Relaxed structures: amorphous Fe51Co39B10

A learned potential made each cell by melting and quenching, and DFT then relaxed it at 0 K.

A cell of the glass, with its volume free (B10Co38Fe50), relaxed in r2SCAN:
98
Lattice="10.2403 0 0 0 10.2403 0 0 0 10.2403" pbc="T T T"
Fe 10.137 3.406 0.232
Fe 7.914 0.019 0.608
Fe 5.355 9.095 0.628
Co 0.599 9.71 0.647
Fe 6.493 2.684 0.697
Fe 2.713 5.996 0.72
B 8.497 2.11 0.78
Fe 8.885 5.761 0.751
Fe 2.77 8.482 1.199
Co 0.305 7.48 1.409
Co 7.628 7.742 1.405
Co 2.082 3.173 1.722
Co 4.442 3.713 1.672
Fe 6.645 5.224 1.732
Co 5.003 6.899 1.668
Fe 2.921 0.821 1.857
Co 0.028 1.452 1.917
Co 8.436 3.765 1.895
Co 5.33 1.074 2.007
Co 0.696 5.046 1.982
B 3.234 7.051 2.521
Fe 9.099 9.132 2.673
Fe 7.96 1.312 2.762
Fe 6.491 9.464 2.804
Co 3.024 5.106 2.989
Co 4.128 8.941 2.998
Co 6.337 3.058 3.147
Fe 9.171 6.232 3.17
Fe 1.388 9.648 3.169
Fe 1.439 7.048 3.464
Fe 9.822 3.362 3.586
Fe 6.675 7.182 3.636
Co 5.246 5.055 3.654
Fe 1.614 1.966 3.758
Fe 3.95 2.918 3.831
Co 9.858 0.739 4.239
Fe 3.545 0.597 4.283
Fe 7.578 4.711 4.254
Co 6.043 1.17 4.45
Fe 4.052 6.979 4.359
Co 1.441 4.586 4.558
Fe 7.836 9.694 4.869
Fe 8.078 2.308 5.03
B 0.134 6.383 4.96
Fe 10.184 8.523 4.996
Co 2.636 8.755 5.147
Fe 5.151 9.325 5.203
Fe 8.366 6.805 5.49
Fe 5.637 3.557 5.667
Co 3.675 4.97 5.735
Co 6.048 6.047 5.695
Co 0.39 2.572 5.81
Fe 9.576 4.633 5.753
Co 2.886 2.499 5.867
Fe 1.451 0.41 5.969
Fe 1.933 6.673 5.981
B 3.559 0.05 6.323
Co 6.568 8.207 6.474
Co 9.358 0.566 6.561
Fe 5.044 1.433 6.587
Fe 4.243 7.319 6.73
B 7.12 2.335 6.882
B 8.918 2.652 6.923
Co 7.538 4.27 6.913
Co 1.642 4.275 7.066
Fe 7.112 0.298 7.214
Fe 8.681 8.584 7.154
Co 0.67 8.685 7.235
Co 10.191 6.479 7.325
Co 2.834 8.917 7.614
Co 3.857 3.584 7.796
Fe 5.411 5.345 7.783
Co 7.629 6.484 7.787
Fe 4.997 9.494 7.926
Fe 2.96 1.343 7.983
Co 0.474 1.907 8.149
Fe 9.8 4.08 8.188
B 5.825 7.403 8.16
Fe 2.821 5.961 8.279
Co 5.918 2.863 8.409
B 1.47 10.132 8.633
Fe 9.596 10.034 8.839
Fe 8.217 2.067 8.854
B 9.026 5.82 8.94
Co 7.057 8.773 9.067
Co 4.209 7.505 9.422
Fe 1.565 7.998 9.407
Co 5.855 0.787 9.516
Fe 2.199 3.771 9.494
Fe 7.469 4.417 9.488
Fe 9.207 7.798 9.618
Fe 0.697 5.755 9.666
Co 3.286 10.006 9.776
Co 6.492 6.564 9.941
Fe 4.791 4.794 9.96
Fe 4.043 2.222 10.114
B 9.728 1.313 10.151
Fe 1.592 1.48 10.159

A cell of the glass, with its volume free (B10Co40Fe52), relaxed in r2SCAN:
102
Lattice="10.3682 0 0 0 10.3682 0 0 0 10.3682" pbc="T T T"
Co 2.76 1.206 0.09
Fe 2.413 6.204 0.234
Co 0.587 8.243 0.198
Co 0.084 0.492 0.252
Fe 5.511 2.479 0.349
Co 1.249 3.692 0.347
Co 9.611 2.499 0.404
Co 3.797 4.213 0.399
Fe 6.703 5.13 0.688
Co 9.182 5.016 0.837
B 1.74 9.867 0.777
Fe 4.69 6.489 0.929
Co 8.783 9.374 1.115
Fe 5.037 8.713 1.533
Fe 6.393 0.244 1.731
Fe 7.237 7.62 1.674
Fe 7.372 2.727 1.965
Fe 9.64 7.21 1.967
Fe 1.059 5.598 2.087
Co 2.246 7.771 2.11
Co 3.253 10.098 2.1
Fe 1.382 1.279 2.208
Fe 2.574 3.367 2.272
Fe 4.5 1.792 2.422
Fe 10.217 3.445 2.417
Fe 5.229 4.141 2.414
Co 0.502 9.475 2.357
Fe 9.185 1.083 2.499
Co 3.41 5.57 2.818
Fe 7.957 4.92 2.884
Co 5.99 6.334 3.098
Co 8.609 9.366 3.449
B 4.873 10.28 3.443
Co 6.324 8.876 3.588
Fe 4.175 7.727 3.685
B 1.748 4.53 3.803
Fe 7.019 1.036 3.851
Fe 0.261 7.781 4.023
Fe 8.204 7.028 4.084
Fe 2.971 1.133 4.248
Fe 10.071 5.13 4.151
Fe 2.299 9.186 4.151
Co 1.098 2.6 4.299
Fe 8.828 2.77 4.349
Co 6.33 3.328 4.255
Co 0.346 0.083 4.599
Fe 3.596 3.553 4.551
Fe 2.191 6.445 4.707
Co 4.952 5.423 4.931
Co 5.082 1.439 5.037
B 8.773 0.552 5.09
Co 7.475 5.024 5.383
Co 6.217 7.535 5.43
Fe 4.381 9.501 5.436
Fe 8.955 8.705 5.691
Co 6.837 9.909 5.758
Fe 1.451 4.52 5.897
Fe 10.034 6.498 6.065
Co 10.354 1.946 6.238
B 7.951 6.79 6.231
Fe 3.905 7.284 6.2
Fe 1.277 8.505 6.228
Fe 7.507 1.897 6.252
Fe 2.06 0.354 6.431
Fe 9.376 4.034 6.41
Co 5.349 3.281 6.527
Co 2.669 2.568 6.665
Fe 3.747 4.888 6.881
Fe 9.902 10.303 7.129
Fe 4.808 0.707 7.233
Co 6.069 5.987 7.175
B 0.769 3.404 7.425
Co 1.906 6.516 7.404
B 0.346 5.21 7.609
Fe 7.307 3.95 7.666
Co 7.877 8.129 7.711
Fe 5.563 8.53 7.71
Co 3.325 8.977 7.872
Fe 7.189 0.059 8.015
Fe 8.618 5.828 8.117
Fe 10.282 7.831 8.132
Co 8.828 1.857 8.303
B 2.968 0.69 8.379
Co 6.218 2.076 8.557
Fe 1.086 1.834 8.687
Fe 3.846 2.6 8.729
Fe 2.17 4.404 8.688
Fe 3.954 6.638 8.765
Co 9.849 3.878 8.926
Co 1.351 9.817 8.852
Co 5.309 4.517 8.989
B 1.911 7.733 9.006
Co 9.157 9.62 9.208
Co 6.385 6.76 9.381
Co 0.369 5.967 9.626
Fe 4.906 0.139 9.745
B 4.939 8.24 9.774
Co 7.655 3.447 9.894
Fe 6.848 9.02 10.006
Fe 8.676 7.254 10.055
Fe 7.756 0.977 10.324
Co 3.09 8.657 10.336

A cell of the glass, with its volume free (B10Co38Fe50), relaxed in r2SCAN:
98
Lattice="10.2545 0 0 0 10.2545 0 0 0 10.2545" pbc="T T T"
B 2.101 8.709 0.001
Fe 5.457 1.541 0.053
Fe 9.609 2.152 0.312
B 3.373 4.601 0.325
Fe 10.079 5.955 0.315
Co 1.493 4.15 0.54
Co 5.263 3.967 0.713
Fe 8.22 7.988 0.658
Fe 7.398 3.121 0.77
Co 3.337 2.286 0.947
Fe 7.15 5.707 1.033
Co 4.368 6.241 1.147
Fe 0.486 8.26 1.243
Fe 1.977 0.164 1.492
Fe 7.463 0.693 1.729
Co 9.356 4.308 1.69
Co 9.855 0.106 1.794
Fe 3.072 8.283 1.85
Fe 4.585 0.07 1.858
Fe 1.098 2.326 1.909
Fe 5.877 7.974 1.864
Co 2.025 6.196 1.984
Co 5.42 2.211 2.427
Co 3.414 4.143 2.406
Fe 9.946 6.49 2.672
Co 9.144 2.329 2.841
Fe 7.135 3.829 2.97
Co 8.434 8.547 2.988
Fe 1.12 4.382 3.133
Fe 7.612 6.31 3.135
Fe 5.306 5.432 3.163
B 0.963 0.673 3.311
Fe 2.985 1.887 3.397
B 4.688 8.934 3.461
Fe 0.646 8.703 3.639
Co 6.551 9.857 3.584
Co 2.833 9.719 3.769
Fe 3.568 7.129 3.881
Co 9.056 0.43 4.103
Fe 9.262 4.479 4.216
Co 7.12 1.827 4.29
Co 6.209 7.658 4.383
Co 0.9 2.479 4.463
Fe 5.077 3.207 4.535
Co 4.758 0.854 4.609
Co 1.17 6.413 4.589
Fe 3.041 4.582 4.682
Fe 8.891 6.629 5.047
Co 7.009 4.77 5.175
Co 0.926 0.313 5.382
Co 8.56 8.874 5.455
B 3.048 0.287 5.578
Fe 9.105 2.511 5.554
Co 4.862 5.887 5.588
B 0.229 7.929 5.729
Fe 4.477 8.861 5.687
B 2.861 6.487 5.837
Co 2.166 8.479 5.812
Co 0.838 4.411 5.88
Fe 2.88 2.442 5.962
Fe 6.573 10.102 5.975
Fe 6.889 2.606 6.467
Co 8.715 0.571 6.721
Co 6.52 7.462 6.665
Fe 4.819 3.829 6.809
Fe 8.997 4.661 6.946
Co 4.748 1.363 7.134
Fe 0.742 2.124 7.169
Co 1.238 6.614 7.172
Co 9.183 7.247 7.169
Fe 2.749 4.829 7.291
Fe 0.213 9.402 7.335
Co 2.497 0.453 7.481
Fe 6.63 5.277 7.519
Co 4.099 7.026 7.534
Fe 5.105 9.222 8.002
Fe 7.773 8.828 8.091
Fe 6.783 0.782 8.207
Fe 2.441 8.518 8.236
Fe 8.812 2.313 8.292
B 10.012 5.918 8.462
Fe 0.699 4.149 8.615
Fe 6.286 3.128 8.765
Fe 3.609 2.916 8.867
Co 4.524 5.237 9
Co 8.121 6.503 8.996
Fe 0.078 7.903 9.195
Co 8.583 4.356 9.424
Fe 6.064 7.188 9.403
Co 1.518 2.062 9.52
Co 0.893 10.19 9.531
B 6.541 5.005 9.559
Fe 2.218 6.33 9.636
Fe 3.466 0.262 9.672
Fe 8.869 10.094 9.787
B 7.563 1.429 9.936
Fe 4.129 8.192 10.04
Co 6.304 9.595 10.162

A cell of the glass, with its volume free (B10Co40Fe52), relaxed in r2SCAN:
102
Lattice="10.3783 0 0 0 10.3783 0 0 0 10.3783" pbc="T T T"
Fe 4.185 8.41 0.035
Co 1.403 9.136 0.056
Fe 1.428 2.693 0.399
Co 0.129 7.055 0.526
Co 3.144 4.602 0.731
B 1.504 0.6 0.758
Co 9.314 2.703 0.813
Fe 7.441 4.902 0.762
Fe 4.947 6.205 1.021
Fe 2.445 7.117 1.176
Co 6.534 8.061 1.258
Co 7.654 0.054 1.491
Fe 4.295 2.305 1.455
Co 6.965 2.527 1.456
B 9.099 5.979 1.516
Fe 0.811 4.779 1.635
Fe 5.25 10.2 1.564
Fe 10.228 0.171 1.91
Fe 2.788 9.51 1.927
B 0.678 8.41 1.954
Fe 8.819 8.228 2.133
Co 5.438 4.369 2.225
Co 2.15 1.304 2.425
Co 2.66 3.574 2.723
Co 8.998 4.228 2.651
Fe 4.691 7.759 2.787
Fe 0.335 2.642 2.903
Fe 7.286 6.262 2.861
Fe 3.09 5.798 2.989
Fe 0.021 6.558 3.093
Fe 8.452 1.537 3.22
B 3.949 1.148 3.343
Co 6.067 1.195 3.364
Co 7.003 9.228 3.477
Fe 1.954 8.02 3.611
Co 4.687 3.088 3.923
Co 4.562 9.671 3.901
Fe 7.099 3.799 4.017
Fe 10.206 9.127 4.008
Co 5.23 5.728 4.162
Co 2.393 10.196 4.319
Co 0.791 4.475 4.407
Co 0.271 0.946 4.518
B 1.875 6.198 4.625
Fe 2.465 2.279 4.677
Fe 8.289 7.625 4.688
Co 8.877 5.213 4.808
Co 3.218 4.636 5.078
Fe 3.592 7.315 5.116
B 5.995 10.282 5.146
Fe 9.359 2.791 5.306
Co 0.19 6.808 5.45
Co 4.496 1.325 5.519
Co 6.836 1.928 5.47
Co 5.994 8.183 5.453
Fe 8.163 10.314 5.451
Co 5.434 3.93 5.885
Fe 6.875 5.897 5.854
Fe 1.568 8.559 6.214
Fe 4.006 9.467 6.236
Co 2.072 0.6 6.437
Co 9.521 8.634 6.428
Fe 1.236 3.146 6.461
B 8.828 6.506 6.542
Fe 7.792 3.867 6.765
Fe 2.043 5.854 6.802
Fe 4.652 6.073 6.777
Fe 10.166 0.892 6.876
Co 10.121 4.917 6.957
Co 3.459 3.665 7.225
B 3.182 7.631 7.245
Fe 6.215 10.352 7.323
Co 8.055 1.621 7.53
Fe 7.391 7.799 7.467
Fe 5.812 2.515 7.739
Fe 3.967 1.11 7.858
Fe 5.017 8.184 8.028
Co 8.501 9.785 8.131
Co 5.891 4.761 8.167
Co 0.539 9.464 8.169
Fe 10.029 7.12 8.274
Co 1.705 1.808 8.373
Fe 9.852 2.982 8.381
Co 8.1 5.57 8.381
Fe 2.841 9.445 8.408
Fe 1.563 4.39 8.748
Fe 1.911 7.316 8.934
Fe 3.726 5.735 9.109
B 4.8 10.005 9.099
Fe 3.627 2.948 9.437
Co 7.639 3.316 9.36
Co 6.044 6.698 9.419
Fe 6.669 9.273 9.636
Fe 0.055 0.837 9.702
Co 8.106 1.08 9.86
Fe 5.735 1.355 9.906
Fe 9.784 4.89 9.992
Fe 8.199 7.049 10.23
Fe 9.28 9.141 10.238
Fe 3.309 0.63 10.289
Co 5.484 3.953 10.252
B 1.574 5.741 10.264
